Relaxed point defects in FeNi11Al4 (I4/mmm)

Each is one defect in a periodic cell, named by the atoms that it adds and removes. Nearby atoms may have rearranged, and its site needn't be the most stable one. Unless it was free, the lattice is the bulk crystal's, which may come from another functional.

One interstitial H atom (Al16Fe4HNi44, net moment 22.4 μB), relaxed in r2SCAN with the lattice free:
65
Lattice="-7.1541 0 -6.9509 0 7.1541 -6.9509 7.1541 0 -6.9509" pbc="T T T"
Ni 0.016 3.59 -17.367
Al -1.7 5.452 -17.368
Al 1.732 5.452 -17.368
Ni 0.016 1.808 -15.576
Ni 0.016 5.372 -15.576
Fe 0.016 0.021 -13.886
Al -1.847 1.874 -13.893
Al 1.878 1.874 -13.893
Ni -3.562 3.59 -13.891
Ni 0.016 3.59 -13.893
Ni 3.594 3.59 -13.891
Al -5.271 5.316 -13.884
Al -1.847 5.306 -13.893
Al 1.878 5.306 -13.893
Al 5.302 5.316 -13.884
Ni 0.016 1.808 -12.21
Ni 0.016 5.372 -12.21
Ni -3.563 1.794 -12.1
Ni 3.595 1.794 -12.1
Ni -5.356 3.59 -12.099
Ni -1.772 3.59 -12.104
Ni 1.804 3.59 -12.104
Ni 5.388 3.59 -12.099
Ni -3.563 5.386 -12.1
Ni 3.595 5.386 -12.1
Ni -3.561 0.013 -10.417
Ni 0.016 0.014 -10.418
Ni 3.593 0.013 -10.417
Al -1.71 1.723 -10.425
Al 1.741 1.723 -10.425
Fe -3.57 3.59 -10.424
Ni 0.016 3.59 -10.448
Fe 3.601 3.59 -10.424
Al -1.71 5.457 -10.425
Al 1.741 5.457 -10.425
Ni -3.563 1.794 -8.734
Ni 3.594 1.794 -8.734
Ni -5.357 3.59 -8.734
Ni -1.796 3.59 -8.734
H 0.016 3.59 -8.679
Ni 1.827 3.59 -8.734
Ni 5.388 3.59 -8.734
Ni -3.563 5.386 -8.734
Ni 3.594 5.386 -8.734
Ni -5.343 0.015 -8.625
Ni -1.78 0.011 -8.625
Ni 1.811 0.011 -8.625
Ni 5.374 0.015 -8.625
Ni 0.016 1.779 -8.625
Ni 0.016 5.401 -8.625
Ni -3.561 0.013 -6.942
Fe 0.016 0.005 -6.935
Ni 3.593 0.013 -6.942
Al -1.852 1.864 -6.933
Al 1.883 1.864 -6.933
Ni 0.016 3.59 -6.911
Ni -5.342 0.015 -5.258
Ni -1.781 0.011 -5.258
Ni 1.812 0.011 -5.258
Ni 5.373 0.015 -5.258
Ni 0.016 1.802 -5.255
Ni 0.016 5.378 -5.255
Ni 0.016 0.012 -3.468
Al -1.7 1.728 -3.466
Al 1.732 1.728 -3.466
